Relaxed crystal structures

Er3Pd7P4 (C2/m), relaxed in r2SCAN:
{"group": "C2/m", "cell": {"a": 15.219, "b": 3.962, "c": 9.319, "beta": 125.57}, "sites": [["Er", "2a", 0, 0, 0], ["Er", "4i", 0.3198, 0, 0.3241], ["Pd", "2c", 0, 0, 0.5], ["Pd", "4i", 0.1679, 0, 0.4206], ["Pd", "4i", 0.3044, 0, 0.9696], ["Pd", "4i", 0.4902, 0, 0.7148], ["P", "4i", 0.106, 0, 0.8193], ["P", "4i", 0.3417, 0, 0.7493]]}

ErNi4P2 (P42/mnm), relaxed in r2SCAN:
{"group": "P4_2/mnm", "cell": {"a": 7.027, "c": 3.555}, "sites": [["Er", "2b", 0, 0, 0.5], ["Ni", "8i", 0.0835, 0.3353, 0], ["P", "4g", 0.2206, 0.7794, 0]]}

ErPdB4 (I4/mmm), relaxed in r2SCAN:
{"group": "I4/mmm", "cell": {"a": 7.802, "c": 8.544}, "sites": [["Er", "4d", 0, 0.5, 0.25], ["Er", "4e", 0, 0, 0.2013], ["Pd", "8j", 0.2606, 0.5, 0], ["B", "16l", 0.2638, 0.1069, 0], ["B", "16m", 0.2584, 0.2584, 0.1538]]}

CoPdP6 (C2/m), relaxed in r2SCAN:
{"group": "I2/m", "cell": {"a": 7.942, "b": 7.903, "c": 7.928, "beta": 89.02}, "sites": [["Co", "4e", 0.25, 0.25, 0.25], ["Pd", "4f", 0.25, 0.25, 0.75], ["P", "8j", 0.0144, 0.3568, 0.14], ["P", "8j", 0.3563, 0.1406, 0.0124], ["P", "4i", 0.1459, 0, 0.3482], ["P", "4i", 0.8642, 0, 0.3634]]}

ErPdB4 (Pmma), relaxed in r2SCAN:
{"group": "Pmma", "cell": {"a": 5.467, "b": 4.215, "c": 5.64}, "sites": [["Er", "2f", 0.25, 0.5, 0.6922], ["Pd", "2a", 0, 0, 0], ["B", "4i", 0.0902, 0, 0.3807], ["B", "4k", 0.25, 0.3048, 0.2355]]}

Er3Pd2B14 (Cmmm), relaxed in r2SCAN:
{"group": "Cmmm", "cell": {"a": 5.52, "b": 17.208, "c": 4.168}, "sites": [["Er", "2c", 0.5, 0, 0.5], ["Er", "4j", 0, 0.1504, 0.5], ["Pd", "4e", 0.25, 0.25, 0], ["B", "8p", 0.1602, 0.0506, 0], ["B", "4k", 0, 0, 0.3004], ["B", "8p", 0.3424, 0.1259, 0], ["B", "8n", 0, 0.3289, 0.3053]]}

ErPdB4 (Imma), relaxed in r2SCAN:
{"group": "Imma", "cell": {"a": 7.806, "b": 8.486, "c": 7.869}, "sites": [["Er", "8h", 0, 0.9724, 0.2215], ["Pd", "4c", 0.25, 0.25, 0.25], ["Pd", "4e", 0, 0.25, 0.4912], ["B", "8i", 0.3938, 0.25, 0.4884], ["B", "8i", 0.2366, 0.25, 0.6442], ["B", "16j", 0.2428, 0.0967, 0.4917]]}

ErFe4P2 (P42/mnm), relaxed in r2SCAN:
{"group": "P4_2/mnm", "cell": {"a": 7.299, "c": 3.589}, "sites": [["Er", "2b", 0, 0, 0.5], ["Fe", "8i", 0.0844, 0.3407, 0], ["P", "4g", 0.2137, 0.7863, 0]]}

ErFe4P2 (P42/mnm), no spin, relaxed in r2SCAN:
{"group": "P4_2/mnm", "cell": {"a": 6.957, "c": 3.52}, "sites": [["Er", "2b", 0, 0, 0.5], ["Fe", "8i", 0.0772, 0.3445, 0], ["P", "4g", 0.222, 0.778, 0]]}

MoPdP8 (P-31c), relaxed in r2SCAN:
{"group": "P-31c", "cell": {"a": 6.337, "c": 8.891}, "sites": [["Mo", "2c", "1/3", "2/3", 0.25], ["Pd", "2b", 0, 0, 0], ["P", "12i", 0.332, 0.2836, 0.1573], ["P", "4f", "1/3", "2/3", 0.5371]]}

VPdP8 (P-31c), relaxed in r2SCAN:
{"group": "P-31c", "cell": {"a": 6.337, "c": 8.894}, "sites": [["V", "2c", "1/3", "2/3", 0.25], ["Pd", "2b", 0, 0, 0], ["P", "12i", 0.3335, 0.2845, 0.1575], ["P", "4f", "1/3", "2/3", 0.5366]]}

NbPdP8 (P-31c), relaxed in r2SCAN:
{"group": "P-31c", "cell": {"a": 6.413, "c": 9.012}, "sites": [["Nb", "2c", "1/3", "2/3", 0.25], ["Pd", "2b", 0, 0, 0], ["P", "12i", 0.3316, 0.279, 0.1563], ["P", "4f", "1/3", "2/3", 0.5407]]}

NbPdP8 (P-31c), relaxed in PBEsol:
{"group": "P-31c", "cell": {"a": 6.336, "c": 8.928}, "sites": [["Nb", "2c", "1/3", "2/3", 0.25], ["Pd", "2b", 0, 0, 0], ["P", "12i", 0.3309, 0.2827, 0.156], ["P", "4f", "1/3", "2/3", 0.5374]]}

V4PdP5 (P63/mmc), relaxed in r2SCAN:
{"group": "P6_3/mmc", "cell": {"a": 3.322, "c": 29.804}, "sites": [["Pd", "2a", 0, 0, 0], ["V", "4e", 0, 0, 0.0986], ["V", "4e", 0, 0, 0.1998], ["P", "4f", "1/3", "2/3", 0.0519], ["P", "4f", "1/3", "2/3", 0.6498], ["P", "2c", "1/3", "2/3", 0.25]]}

TiPdP8 (P-31c), relaxed in r2SCAN:
{"group": "P-31c", "cell": {"a": 6.399, "c": 9.003}, "sites": [["Ti", "2c", "1/3", "2/3", 0.25], ["Pd", "2b", 0, 0, 0], ["P", "12i", 0.3326, 0.2799, 0.1566], ["P", "4f", "1/3", "2/3", 0.5403]]}

NbPdP8 (C2), relaxed in r2SCAN:
{"group": "C2", "cell": {"a": 5.377, "b": 11.345, "c": 6.2, "beta": 111.55}, "sites": [["Nb", "2a", 0, 0.935, 0], ["Pd", "2b", 0, 0.0689, 0.5], ["P", "4c", 0.2216, 0.4077, 0.5701], ["P", "4c", 0.7898, 0.5902, 0.9609], ["P", "4c", 0.2758, 0.7714, 0.9309], ["P", "4c", 0.7219, 0.2311, 0.5616]]}

NbPdP8 (P-1), relaxed in r2SCAN:
{"group": "P-1", "cell": {"a": 5.489, "b": 5.727, "c": 6.418, "alpha": 90.67, "beta": 86.66, "gamma": 105.61}, "sites": [["Nb", "1a", 0, 0, 0], ["Pd", "1g", 0, 0.5, 0.5], ["P", "2i", 0.2146, 0.3642, 0.2023], ["P", "2i", 0.6232, 0.8782, 0.2683], ["P", "2i", 0.6058, 0.5042, 0.3491], ["P", "2i", 0.2344, 0.7511, 0.1737]]}

NbPdP8 (P-1), relaxed in r2SCAN:
{"group": "P-1", "cell": {"a": 4.916, "b": 4.902, "c": 7.314, "alpha": 91.03, "beta": 99.12, "gamma": 87.71}, "sites": [["Nb", "1a", 0, 0, 0], ["Pd", "1g", 0, 0.5, 0.5], ["P", "2i", 0.2358, 0.3079, 0.2547], ["P", "2i", 0.777, 0.7994, 0.2548], ["P", "2i", 0.6161, 0.1289, 0.4186], ["P", "2i", 0.3911, 0.6362, 0.097]]}
